Relaxed point defects in Bi14Te13S8 (R-3)

Each is one defect in a periodic cell, named by the atoms that it adds and removes. Nearby atoms may have rearranged, and its site needn't be the most stable one. Unless it was free, the lattice is the bulk crystal's, which may come from another functional.

Ru in place of one Bi atom (Bi27RuS16Te26, charge +3), loosely relaxed in HSE06:
70
Lattice="-11.2059 0 0 -5.603 -9.7046 0 -5.603 -3.2349 20.4549" pbc="T T T"
S -8.074 -2.769 0.024
S -4.047 -1.4 0.012
Te -5.732 -9.457 0.221
S -8.36 -6.912 0.218
S -5.147 -5.743 0.294
Ru -6.338 -7.278 1.624
Bi -13.533 -6.036 1.605
Bi -10.37 -8.652 1.695
Bi -9.655 -4.674 1.653
Bi -5.631 -3.266 1.82
Bi -1.688 -1.874 1.926
Bi -8.721 -0.48 1.866
S -11.286 -6.454 2.982
Te -15.466 -7.696 3.19
Te -7.843 -8.892 3.254
Te -7.217 -5.379 3.276
Te -10.394 -2.358 3.541
Te -3.287 -3.89 3.552
Te -6.265 -0.838 3.566
Te -4.878 -5.635 6.627
Te -7.909 -2.677 6.644
Te -12.819 -8.366 6.684
Te -8.718 -7.031 6.693
Te -11.931 -4.137 6.677
Te -3.847 -1.506 6.655
S -16.769 -9.739 7.192
Bi -13.631 -5.992 8.323
Bi -9.478 -4.62 8.341
Bi -10.374 -8.909 8.366
Bi -5.555 -3.269 8.423
Bi -6.358 -7.524 8.531
Bi -12.7 -1.814 8.55
Bi -14.454 -10.155 8.559
S -12.014 -10.68 10.21
Te -11.182 -6.485 10.243
S -7.16 -5.09 10.225
S -14.367 -3.684 10.249
S -7.988 -9.301 10.256
S -15.181 -7.88 10.281
S -10.318 -2.315 10.294
Bi -9.648 -11.17 11.945
Bi -7.892 -2.839 11.925
Bi -15.98 -5.453 11.967
Bi -16.783 -9.716 12.064
Bi -12.868 -8.365 12.138
Bi -8.715 -6.995 12.145
Bi -11.972 -4.077 12.139
S -5.576 -3.244 13.31
Te -18.492 -11.479 13.844
Te -14.431 -10.291 13.845
Te -10.411 -8.834 13.805
Te -13.62 -5.961 13.802
Te -9.526 -4.628 13.795
Te -17.474 -7.365 13.864
Te -16.112 -12.021 16.853
Te -12.034 -10.581 16.906
Te -19.278 -9.149 16.868
Te -15.204 -7.847 16.897
Te -14.423 -3.7 16.905
Te -7.291 -5.05 16.956
S -11.222 -6.469 17.43
Bi -13.718 -12.368 18.628
Bi -20.789 -11.085 18.581
Bi -16.945 -9.682 18.55
Bi -16.047 -5.59 18.643
Bi -12.021 -4.23 18.728
Bi -12.774 -8.285 18.796
Bi -8.882 -6.765 18.753
S -18.454 -11.559 20.359
S -17.681 -7.26 20.394

W in place of one Bi atom (Bi27S16Te26W, charge +3), loosely relaxed in r2SCAN+rVV10:
70
Lattice="-11.2059 0 0 -5.603 -9.7046 0 -5.603 -3.2349 20.4549" pbc="T T T"
S -4.778 -5.528 0.006
Bi -10.41 -8.687 1.703
Bi -13.533 -6.058 1.686
Bi -9.692 -4.667 1.69
Bi -5.617 -3.25 1.773
Bi -6.412 -7.298 1.857
Bi -1.715 -1.897 1.861
Bi -8.727 -0.503 1.864
S -11.23 -6.453 3.08
Te -8.038 -9.178 3.571
Te -15.18 -7.852 3.566
Te -7.335 -4.974 3.587
Te -3.265 -3.843 3.599
Te -10.462 -2.328 3.552
Te -6.279 -0.879 3.589
Te -12.781 -8.311 6.558
Te -11.918 -4.132 6.641
Te -7.957 -2.677 6.612
Te -3.929 -1.575 6.59
Te -5.087 -5.822 6.804
Te -8.504 -7.054 6.878
S -16.947 -9.291 7.313
Bi -10.421 -8.875 8.257
Bi -13.653 -5.982 8.259
Bi -9.481 -4.643 8.38
Bi -5.597 -3.331 8.394
Bi -14.354 -10.186 8.509
Bi -12.816 -1.857 8.477
W -6.289 -7.628 8.773
S -15.571 -7.72 10.037
S -7.037 -5.579 9.981
S -7.679 -8.953 10.068
S -14.265 -3.544 10.126
S -12.227 -10.614 10.152
Te -11.236 -6.516 10.236
S -10.32 -2.219 10.319
Bi -9.682 -11.171 11.986
Bi -16.032 -5.474 12.04
Bi -8.064 -2.734 11.971
Bi -11.993 -4.084 12.077
Bi -16.786 -9.72 12.179
Bi -12.843 -8.357 12.2
Bi -8.714 -6.919 12.158
S -5.559 -3.181 13.296
Te -13.63 -5.909 13.833
Te -18.557 -11.456 13.853
Te -10.446 -8.8 13.853
Te -17.492 -7.286 13.933
Te -9.6 -4.622 13.856
Te -14.434 -10.318 13.951
Te -16.152 -12.088 16.83
Te -19.179 -9.112 16.82
Te -15.087 -7.96 16.834
Te -11.967 -10.623 16.87
Te -7.259 -5.068 16.871
Te -14.41 -3.757 16.87
S -11.207 -6.49 17.325
Bi -13.71 -12.432 18.58
Bi -20.724 -11.048 18.574
Bi -16.815 -9.702 18.636
Bi -16.03 -5.646 18.572
Bi -12.717 -8.275 18.726
Bi -8.894 -6.88 18.724
Bi -12.027 -4.266 18.721
S -18.386 -11.59 20.403
S -14.41 -10.127 20.419
S -17.669 -7.418 20.394
S -13.635 -6.061 20.441
S -9.638 -4.584 20.447
Te -5.607 -3.231 20.436

W in place of one Bi atom (Bi27S16Te26W, charge +1, atomic moments summing to 1.8 μB), loosely relaxed in r2SCAN+rVV10:
70
Lattice="-11.2059 0 0 -5.603 -9.7046 0 -5.603 -3.2349 20.4549" pbc="T T T"
S -4.759 -5.541 0.022
S -8.046 -2.827 0.005
S -4.037 -1.349 0.015
Te -0.008 -0.008 -0.002
Bi -10.409 -8.694 1.722
Bi -13.539 -6.057 1.709
Bi -9.69 -4.666 1.705
Bi -5.614 -3.245 1.792
Bi -6.413 -7.301 1.874
Bi -1.71 -1.902 1.879
Bi -8.725 -0.503 1.875
S -11.225 -6.458 3.099
Te -8.036 -9.18 3.588
Te -15.185 -7.852 3.582
Te -7.335 -4.976 3.601
Te -3.271 -3.846 3.618
Te -10.458 -2.325 3.569
Te -6.281 -0.881 3.609
Te -12.821 -8.289 6.589
Te -7.969 -2.657 6.621
Te -3.892 -1.565 6.637
Te -11.91 -4.132 6.652
Te -5.115 -5.796 6.813
Te -8.502 -7.062 6.855
S -16.871 -9.46 7.357
Bi -10.421 -8.863 8.263
Bi -13.683 -5.934 8.292
Bi -9.456 -4.629 8.367
Bi -5.598 -3.289 8.427
Bi -14.444 -10.126 8.485
Bi -12.706 -1.782 8.496
W -6.335 -7.544 8.743
S -7.76 -8.97 10.027
S -15.552 -7.725 10.041
S -7.087 -5.508 10.063
S -12.1 -10.61 10.227
Te -11.227 -6.493 10.208
S -14.373 -3.658 10.203
S -10.319 -2.252 10.272
Bi -9.73 -11.168 11.92
Bi -15.984 -5.476 11.943
Bi -8.004 -2.758 11.935
Bi -16.811 -9.705 12.077
Bi -12.819 -8.378 12.126
Bi -8.685 -6.93 12.098
Bi -12.013 -4.073 12.072
S -5.585 -3.178 13.274
Te -18.555 -11.436 13.803
Te -10.458 -8.827 13.805
Te -13.603 -5.943 13.806
Te -9.58 -4.609 13.809
Te -14.45 -10.327 13.85
Te -17.482 -7.317 13.873
Te -16.15 -12.077 16.842
Te -19.181 -9.122 16.838
Te -15.088 -7.974 16.843
Te -11.972 -10.623 16.885
Te -7.257 -5.079 16.869
Te -14.4 -3.76 16.872
S -11.209 -6.49 17.347
Bi -13.709 -12.439 18.585
Bi -20.731 -11.045 18.586
Bi -16.817 -9.708 18.65
Bi -16.024 -5.646 18.575
Bi -12.734 -8.28 18.741
Bi -8.889 -6.888 18.735
Bi -12.023 -4.254 18.731
S -18.384 -11.596 20.424
S -14.401 -10.121 20.434
S -17.68 -7.409 20.417

W in place of one Bi atom (Bi27S16Te26W, charge -1, atomic moments summing to 1.9 μB), loosely relaxed in r2SCAN+rVV10:
70
Lattice="-11.2059 0 0 -5.603 -9.7046 0 -5.603 -3.2349 20.4549" pbc="T T T"
S -4.753 -5.546 0.036
S -8.046 -2.831 0.017
S -4.041 -1.35 0.025
Te -0.013 -0.013 0.004
Bi -10.41 -8.696 1.723
Bi -13.541 -6.059 1.716
Bi -9.684 -4.669 1.713
Bi -5.61 -3.247 1.806
Bi -6.409 -7.308 1.882
Bi -1.699 -1.9 1.885
Bi -8.725 -0.507 1.879
S -11.227 -6.465 3.096
Te -8.037 -9.186 3.589
Te -15.175 -7.861 3.587
Te -7.339 -4.987 3.602
Te -3.255 -3.835 3.609
Te -10.456 -2.332 3.575
Te -6.289 -0.886 3.608
Te -7.998 -2.638 6.638
Te -12.806 -8.299 6.661
Te -11.937 -4.116 6.68
Te -3.889 -1.513 6.652
Te -5.057 -5.762 6.823
Te -8.536 -7.047 6.876
S -16.874 -9.459 7.298
Bi -13.702 -5.942 8.338
Bi -10.382 -8.862 8.357
Bi -9.496 -4.613 8.362
Bi -5.604 -3.271 8.402
Bi -14.496 -10.081 8.502
Bi -12.697 -1.737 8.506
W -6.365 -7.498 8.652
S -7.083 -5.475 10.032
S -7.722 -9.029 10.1
S -15.536 -7.765 10.071
S -12.12 -10.618 10.218
Te -11.206 -6.481 10.231
S -14.377 -3.654 10.196
S -10.367 -2.262 10.287
Bi -9.718 -11.167 11.873
Bi -15.988 -5.496 11.878
Bi -7.975 -2.778 11.921
Bi -16.814 -9.69 12.001
Bi -12.846 -8.392 12.104
Bi -8.674 -6.96 12.055
Bi -12.012 -4.063 12.072
S -5.584 -3.196 13.227
Te -18.572 -11.425 13.765
Te -14.407 -10.348 13.819
Te -10.459 -8.832 13.754
Te -17.475 -7.328 13.833
Te -13.631 -5.96 13.776
Te -9.569 -4.634 13.781
Te -16.147 -12.071 16.848
Te -11.964 -10.616 16.896
Te -19.184 -9.124 16.853
Te -15.086 -7.975 16.859
Te -7.258 -5.085 16.88
Te -14.394 -3.761 16.883
S -11.201 -6.488 17.37
Bi -13.711 -12.443 18.586
Bi -20.735 -11.048 18.594
Bi -16.019 -5.644 18.587
Bi -16.816 -9.711 18.662
Bi -8.883 -6.892 18.748
Bi -12.019 -4.253 18.743
Bi -12.737 -8.282 18.752
S -18.378 -11.6 20.438
S -14.4 -10.122 20.444
S -17.672 -7.41 20.424

W in place of one Bi atom (Bi27S16Te26W, atomic moments summing to 2.6 μB), loosely relaxed in r2SCAN+rVV10:
70
Lattice="-11.2059 0 0 -5.603 -9.7046 0 -5.603 -3.2349 20.4549" pbc="T T T"
S -4.753 -5.543 0.026
S -8.051 -2.833 0.01
S -4.043 -1.347 0.018
Te -0.011 -0.009 -0.002
Bi -10.414 -8.7 1.726
Bi -13.544 -6.058 1.715
Bi -9.687 -4.67 1.713
Bi -5.618 -3.247 1.803
Bi -6.412 -7.303 1.883
Bi -1.709 -1.902 1.885
Bi -8.73 -0.506 1.882
S -11.227 -6.461 3.102
Te -8.037 -9.177 3.594
Te -15.183 -7.856 3.595
Te -7.335 -4.984 3.617
Te -3.273 -3.843 3.622
Te -10.459 -2.327 3.577
Te -6.286 -0.881 3.615
Te -12.807 -8.287 6.631
Te -7.98 -2.645 6.624
Te -3.886 -1.531 6.637
Te -11.93 -4.122 6.654
Te -5.032 -5.765 6.796
Te -8.559 -7.07 6.858
S -16.876 -9.462 7.32
Bi -10.408 -8.867 8.337
Bi -13.685 -5.935 8.345
Bi -9.486 -4.614 8.362
Bi -5.598 -3.278 8.407
Bi -14.476 -10.089 8.502
Bi -12.701 -1.753 8.503
W -6.365 -7.489 8.649
S -7.078 -5.485 10.033
S -7.726 -9.028 10.093
S -15.54 -7.756 10.066
S -12.12 -10.619 10.236
Te -11.198 -6.483 10.239
S -14.37 -3.651 10.205
S -10.354 -2.255 10.284
Bi -9.718 -11.168 11.904
Bi -15.984 -5.501 11.908
Bi -7.986 -2.761 11.939
Bi -16.816 -9.688 12.007
Bi -12.832 -8.388 12.122
Bi -8.669 -6.953 12.058
Bi -12.005 -4.066 12.085
S -5.587 -3.19 13.255
Te -18.569 -11.43 13.787
Te -14.408 -10.335 13.845
Te -10.439 -8.82 13.778
Te -13.613 -5.956 13.797
Te -9.569 -4.626 13.8
Te -17.472 -7.322 13.852
Te -16.152 -12.078 16.836
Te -19.182 -9.123 16.836
Te -15.089 -7.982 16.845
Te -11.967 -10.62 16.879
Te -7.258 -5.083 16.866
Te -14.404 -3.764 16.868
S -11.212 -6.493 17.351
Bi -13.709 -12.44 18.578
Bi -20.735 -11.046 18.584
Bi -16.025 -5.648 18.573
Bi -16.82 -9.713 18.651
Bi -12.741 -8.285 18.743
Bi -8.889 -6.893 18.736
Bi -12.025 -4.252 18.729
S -18.383 -11.601 20.43
S -14.401 -10.122 20.438
S -17.683 -7.413 20.422

W in place of one Bi atom (Bi27S16Te26W, charge +2, atomic moments summing to 0.9 μB), loosely relaxed in r2SCAN+rVV10:
70
Lattice="-11.2059 0 0 -5.603 -9.7046 0 -5.603 -3.2349 20.4549" pbc="T T T"
S -4.777 -5.53 -0.001
Bi -10.416 -8.689 1.702
Bi -13.545 -6.054 1.687
Bi -9.697 -4.661 1.682
Bi -5.621 -3.244 1.774
Bi -6.419 -7.297 1.857
Bi -1.718 -1.896 1.859
Bi -8.729 -0.497 1.854
S -11.234 -6.451 3.072
Te -10.462 -2.321 3.543
Te -8.046 -9.177 3.572
Te -15.185 -7.849 3.563
Te -7.345 -4.973 3.585
Te -3.27 -3.842 3.6
Te -6.286 -0.877 3.588
Te -12.775 -8.301 6.581
Te -11.875 -4.108 6.642
Te -7.942 -2.661 6.633
Te -3.884 -1.581 6.647
Te -5.092 -5.826 6.826
Te -8.474 -7.058 6.887
S -16.951 -9.4 7.365
Bi -10.392 -8.873 8.276
Bi -13.627 -5.93 8.266
Bi -9.463 -4.634 8.378
Bi -5.578 -3.324 8.447
Bi -14.367 -10.164 8.496
Bi -12.729 -1.797 8.526
W -6.242 -7.575 8.785
S -7.709 -8.97 10.048
S -15.533 -7.71 10.046
S -7.055 -5.562 10.041
S -12.196 -10.6 10.174
Te -11.233 -6.505 10.228
S -14.363 -3.663 10.215
S -10.306 -2.249 10.302
Bi -9.7 -11.176 11.955
Bi -16.003 -5.444 12.007
Bi -8.05 -2.751 11.965
Bi -16.815 -9.709 12.139
Bi -8.692 -6.946 12.119
Bi -12.005 -4.095 12.078
Bi -12.837 -8.371 12.173
S -5.564 -3.181 13.301
Te -18.568 -11.443 13.826
Te -10.464 -8.833 13.828
Te -13.625 -5.923 13.832
Te -9.588 -4.628 13.828
Te -14.451 -10.329 13.906
Te -17.497 -7.305 13.906
Te -16.162 -12.081 16.827
Te -19.192 -9.116 16.826
Te -15.097 -7.965 16.832
Te -11.976 -10.623 16.873
Te -7.264 -5.069 16.86
Te -14.415 -3.751 16.862
S -11.217 -6.486 17.322
Bi -13.716 -12.431 18.573
Bi -20.738 -11.041 18.575
Bi -16.827 -9.704 18.632
Bi -16.034 -5.641 18.561
Bi -12.733 -8.276 18.722
Bi -8.901 -6.879 18.717
Bi -12.034 -4.256 18.711
S -18.389 -11.589 20.401
S -14.41 -10.121 20.414
S -17.682 -7.409 20.391
S -13.647 -6.058 20.438
S -9.649 -4.584 20.446
Te -5.618 -3.236 20.437

W in place of one Bi atom (Bi27S16Te26W, charge +3), loosely relaxed in HSE06:
70
Lattice="-11.2059 0 0 -5.603 -9.7046 0 -5.603 -3.2349 20.4549" pbc="T T T"
S -4.785 -5.524 0.009
Bi -10.42 -8.684 1.686
Bi -13.532 -6.053 1.669
Bi -9.694 -4.674 1.668
Bi -6.417 -7.304 1.85
Bi -5.62 -3.245 1.78
Bi -1.709 -1.894 1.852
Bi -8.736 -0.498 1.86
S -11.233 -6.453 3.039
Te -8.05 -9.182 3.522
Te -15.18 -7.843 3.524
Te -7.341 -4.973 3.547
Te -10.458 -2.334 3.512
Te -3.262 -3.826 3.558
Te -6.289 -0.874 3.566
Te -12.769 -8.341 6.578
Te -3.955 -1.578 6.611
Te -11.926 -4.161 6.672
Te -7.927 -2.715 6.652
Te -5.075 -5.811 6.841
Te -8.497 -7.044 6.892
S -16.983 -9.212 7.277
Bi -13.644 -6.012 8.239
Bi -10.408 -8.853 8.25
Bi -9.473 -4.673 8.39
Bi -5.595 -3.359 8.396
Bi -14.309 -10.215 8.528
Bi -12.861 -1.914 8.463
W -6.289 -7.679 8.79
S -15.598 -7.743 10.031
S -7.044 -5.587 9.95
S -12.272 -10.587 10.137
S -7.679 -8.948 10.055
S -14.207 -3.516 10.096
Te -11.231 -6.517 10.25
S -10.284 -2.212 10.362
Bi -9.644 -11.186 12.018
Bi -8.105 -2.699 11.961
Bi -8.713 -6.898 12.141
Bi -16.041 -5.477 12.05
Bi -11.975 -4.1 12.084
Bi -16.78 -9.717 12.196
Bi -12.812 -8.341 12.213
S -5.517 -3.186 13.267
Te -10.42 -8.802 13.823
Te -13.629 -5.906 13.804
Te -9.587 -4.614 13.825
Te -18.535 -11.456 13.852
Te -14.448 -10.298 13.934
Te -17.497 -7.272 13.915
Te -19.184 -9.111 16.848
Te -16.152 -12.082 16.858
Te -11.984 -10.611 16.907
Te -15.099 -7.962 16.863
Te -7.264 -5.08 16.908
Te -14.402 -3.754 16.91
S -11.216 -6.483 17.379
Bi -13.708 -12.436 18.585
Bi -20.742 -11.045 18.578
Bi -16.825 -9.702 18.637
Bi -16.031 -5.639 18.578
Bi -8.903 -6.88 18.747
Bi -12.027 -4.259 18.744
Bi -12.731 -8.265 18.75
Te -11.215 -12.935 20.437
S -18.396 -11.575 20.409
S -14.42 -10.131 20.423
S -17.672 -7.418 20.393
S -13.638 -6.054 20.444
S -9.637 -4.589 20.449

W in place of one Bi atom (Bi27S16Te26W, charge +2, atomic moments summing to 0.9 μB), loosely relaxed in HSE06:
70
Lattice="-11.2059 0 0 -5.603 -9.7046 0 -5.603 -3.2349 20.4549" pbc="T T T"
S -4.78 -5.533 0.023
S -8.046 -2.822 0.005
S -4.042 -1.355 0.011
Bi -10.423 -8.69 1.702
Bi -13.54 -6.053 1.689
Bi -9.697 -4.67 1.679
Bi -5.623 -3.243 1.785
Bi -6.421 -7.308 1.863
Bi -1.709 -1.893 1.865
Bi -8.738 -0.5 1.861
S -11.234 -6.456 3.049
Te -8.052 -9.186 3.537
Te -15.185 -7.853 3.534
Te -10.457 -2.333 3.52
Te -7.343 -4.973 3.554
Te -3.269 -3.827 3.569
Te -6.295 -0.882 3.572
Te -12.762 -8.307 6.606
Te -11.883 -4.098 6.661
Te -7.923 -2.681 6.665
Te -3.899 -1.569 6.657
Te -8.455 -7.052 6.908
Te -5.085 -5.837 6.868
S -16.984 -9.385 7.352
Bi -13.616 -5.935 8.242
Bi -10.377 -8.848 8.261
Bi -9.465 -4.656 8.362
Bi -5.567 -3.343 8.425
Bi -14.342 -10.178 8.493
Bi -12.758 -1.792 8.499
W -6.24 -7.608 8.792
S -7.713 -8.964 10.031
S -15.538 -7.713 10.014
S -7.067 -5.559 10.011
S -12.23 -10.587 10.135
Te -11.237 -6.499 10.221
S -14.329 -3.633 10.18
S -10.291 -2.241 10.305
Bi -9.682 -11.204 11.941
Bi -8.083 -2.715 11.933
Bi -16.013 -5.436 11.983
Bi -12.005 -4.098 12.047
Bi -16.82 -9.702 12.124
Bi -8.691 -6.93 12.076
Bi -12.815 -8.361 12.163
S -5.546 -3.181 13.246
Te -18.563 -11.431 13.789
Te -10.447 -8.844 13.768
Te -13.634 -5.915 13.774
Te -9.586 -4.62 13.761
Te -14.464 -10.315 13.865
Te -17.498 -7.294 13.855
Te -16.158 -12.073 16.871
Te -11.989 -10.612 16.927
Te -19.194 -9.12 16.873
Te -15.114 -7.967 16.876
Te -7.27 -5.083 16.916
Te -14.406 -3.753 16.923
S -11.221 -6.484 17.394
Bi -13.714 -12.438 18.594
Bi -20.75 -11.043 18.597
Bi -16.038 -5.641 18.585
Bi -16.833 -9.706 18.653
Bi -12.028 -4.253 18.748
Bi -12.747 -8.268 18.757
Bi -8.906 -6.887 18.759
S -18.397 -11.581 20.424
S -14.417 -10.126 20.434
S -17.684 -7.413 20.408
Te -5.622 -3.238 20.45

W in place of one Bi atom (Bi27S16Te26W, charge +1, atomic moments summing to 1.8 μB), relaxed in HSE06:
70
Lattice="-11.2059 0 0 -5.603 -9.7046 0 -5.603 -3.2349 20.4549" pbc="T T T"
S -4.762 -5.542 0.025
S -8.046 -2.825 0.006
S -4.035 -1.354 0.017
Bi -10.415 -8.697 1.706
Bi -13.537 -6.053 1.691
Bi -9.686 -4.672 1.686
Bi -5.613 -3.243 1.785
Bi -6.412 -7.309 1.863
Bi -1.698 -1.899 1.864
Bi -8.732 -0.502 1.863
S -11.224 -6.459 3.051
Te -8.04 -9.188 3.539
Te -15.178 -7.854 3.537
Te -10.45 -2.335 3.526
Te -7.33 -4.976 3.556
Te -3.266 -3.829 3.568
Te -6.287 -0.885 3.574
Te -12.826 -8.299 6.628
Te -11.911 -4.11 6.697
Te -7.969 -2.656 6.661
Te -3.89 -1.55 6.67
Te -8.474 -7.067 6.91
Te -5.116 -5.812 6.885
S -16.869 -9.47 7.381
Bi -10.422 -8.847 8.277
Bi -13.675 -5.936 8.3
Bi -9.461 -4.638 8.369
Bi -5.59 -3.287 8.426
Bi -14.461 -10.132 8.502
Bi -12.705 -1.767 8.505
W -6.338 -7.552 8.781
S -7.762 -8.968 10.032
S -15.548 -7.724 10.037
S -7.089 -5.502 10.062
S -12.099 -10.605 10.223
Te -11.229 -6.489 10.213
S -14.37 -3.662 10.201
S -10.314 -2.252 10.28
Bi -9.735 -11.193 11.909
Bi -15.99 -5.476 11.92
Bi -8.009 -2.729 11.918
Bi -16.815 -9.705 12.074
Bi -12.794 -8.378 12.12
Bi -8.684 -6.917 12.073
Bi -12.013 -4.077 12.064
S -5.584 -3.184 13.233
Te -18.544 -11.435 13.772
Te -14.456 -10.313 13.814
Te -10.438 -8.842 13.757
Te -17.491 -7.323 13.827
Te -13.619 -5.945 13.755
Te -9.569 -4.603 13.756
Te -16.146 -12.075 16.879
Te -11.983 -10.616 16.928
Te -19.181 -9.127 16.879
Te -15.104 -7.973 16.882
Te -7.26 -5.088 16.915
Te -14.397 -3.758 16.92
S -11.213 -6.489 17.396
Bi -13.705 -12.444 18.596
Bi -20.742 -11.048 18.597
Bi -16.025 -5.64 18.589
Bi -16.821 -9.711 18.657
Bi -12.021 -4.252 18.747
Bi -12.743 -8.274 18.759
Bi -8.894 -6.893 18.756
S -18.391 -11.59 20.426
S -14.403 -10.126 20.436
S -17.681 -7.41 20.415
Te -5.613 -3.244 20.453

W in place of one Bi atom (Bi27S16Te26W, atomic moments summing to 2.7 μB), relaxed in HSE06:
70
Lattice="-11.2059 0 0 -5.603 -9.7046 0 -5.603 -3.2349 20.4549" pbc="T T T"
S -4.755 -5.544 0.031
S -8.05 -2.83 0.012
S -4.038 -1.352 0.021
Te -0.013 -0.01 0.002
Bi -10.419 -8.703 1.709
Bi -13.541 -6.051 1.696
Bi -9.682 -4.674 1.692
Bi -5.613 -3.243 1.796
Bi -6.413 -7.313 1.87
Bi -1.698 -1.899 1.869
Bi -8.736 -0.506 1.868
S -11.225 -6.462 3.053
Te -8.04 -9.19 3.547
Te -15.181 -7.857 3.544
Te -10.452 -2.336 3.534
Te -7.328 -4.979 3.567
Te -3.265 -3.827 3.577
Te -6.293 -0.885 3.578
Te -12.813 -8.292 6.677
Te -11.937 -4.113 6.698
Te -7.974 -2.647 6.666
Te -3.89 -1.514 6.669
Te -8.526 -7.068 6.915
Te -5.047 -5.781 6.866
S -16.872 -9.475 7.341
Bi -10.405 -8.848 8.343
Bi -13.688 -5.937 8.353
Bi -9.491 -4.626 8.362
Bi -5.591 -3.278 8.408
Bi -14.493 -10.093 8.516
Bi -12.698 -1.737 8.511
W -6.366 -7.502 8.689
S -7.079 -5.475 10.034
S -7.733 -9.04 10.111
S -15.521 -7.764 10.078
S -12.121 -10.609 10.232
Te -11.201 -6.48 10.233
S -14.368 -3.659 10.202
S -10.351 -2.25 10.288
Bi -9.721 -11.19 11.891
Bi -15.989 -5.51 11.881
Bi -7.986 -2.729 11.925
Bi -16.826 -9.682 11.986
Bi -8.668 -6.94 12.031
Bi -12.812 -8.389 12.114
Bi -12.006 -4.071 12.075
S -5.585 -3.196 13.211
Te -18.562 -11.428 13.743
Te -10.421 -8.83 13.73
Te -13.627 -5.959 13.745
Te -9.56 -4.622 13.744
Te -14.418 -10.32 13.8
Te -17.477 -7.325 13.802
Te -16.148 -12.077 16.878
Te -11.981 -10.615 16.928
Te -19.179 -9.13 16.882
Te -15.104 -7.976 16.887
Te -7.26 -5.09 16.916
Te -14.4 -3.762 16.92
S -11.214 -6.491 17.405
Bi -13.705 -12.446 18.593
Bi -20.747 -11.049 18.599
Bi -16.026 -5.642 18.592
Bi -16.822 -9.715 18.66
Bi -12.021 -4.249 18.749
Bi -12.75 -8.278 18.764
Bi -8.894 -6.899 18.76
S -18.389 -11.595 20.433
S -14.401 -10.124 20.441
S -17.683 -7.413 20.421

W in place of one Bi atom (Bi27S16Te26W, charge -1, atomic moments summing to 2 μB), loosely relaxed in HSE06:
70
Lattice="-11.2059 0 0 -5.603 -9.7046 0 -5.603 -3.2349 20.4549" pbc="T T T"
S -4.757 -5.547 0.036
S -8.046 -2.826 0.014
S -4.035 -1.353 0.023
Te -0.01 -0.011 0.001
Bi -10.415 -8.698 1.704
Bi -13.54 -6.051 1.692
Bi -9.676 -4.673 1.688
Bi -5.608 -3.242 1.796
Bi -6.409 -7.309 1.867
Bi -1.691 -1.901 1.869
Bi -8.725 -0.505 1.868
S -11.226 -6.463 3.041
Te -8.038 -9.19 3.537
Te -15.171 -7.853 3.536
Te -10.449 -2.34 3.526
Te -7.332 -4.982 3.555
Te -3.257 -3.824 3.565
Te -6.292 -0.889 3.571
Te -12.809 -8.306 6.711
Te -11.942 -4.112 6.724
Te -7.993 -2.64 6.673
Te -3.897 -1.511 6.689
Te -8.535 -7.045 6.921
Te -5.053 -5.761 6.857
S -16.872 -9.471 7.344
Bi -13.705 -5.944 8.347
Bi -10.381 -8.852 8.365
Bi -9.498 -4.619 8.363
Bi -5.604 -3.278 8.403
Bi -14.501 -10.086 8.525
Bi -12.7 -1.73 8.522
W -6.364 -7.502 8.689
S -7.09 -5.473 10.04
S -7.725 -9.033 10.113
S -15.528 -7.77 10.081
S -12.117 -10.611 10.217
Te -11.208 -6.48 10.23
S -14.378 -3.663 10.196
S -10.372 -2.259 10.291
Bi -9.722 -11.189 11.864
Bi -15.996 -5.505 11.857
Bi -7.98 -2.746 11.909
Bi -16.822 -9.686 11.993
Bi -8.671 -6.948 12.04
Bi -12.823 -8.396 12.104
Bi -12.015 -4.064 12.058
S -5.588 -3.198 13.187
Te -18.572 -11.425 13.731
Te -10.441 -8.841 13.719
Te -13.635 -5.964 13.729
Te -9.566 -4.616 13.73
Te -14.412 -10.338 13.792
Te -17.478 -7.33 13.799
Te -16.144 -12.068 16.885
Te -11.971 -10.61 16.941
Te -19.174 -9.13 16.89
Te -15.093 -7.979 16.898
Te -7.26 -5.094 16.931
Te -14.392 -3.761 16.932
S -11.203 -6.489 17.422
Bi -13.709 -12.447 18.594
Bi -20.739 -11.045 18.601
Bi -16.019 -5.646 18.6
Bi -16.816 -9.714 18.668
Bi -12.747 -8.278 18.769
Bi -8.884 -6.901 18.769
Bi -12.016 -4.25 18.76
S -18.384 -11.595 20.437
S -14.398 -10.127 20.445
S -17.671 -7.411 20.42
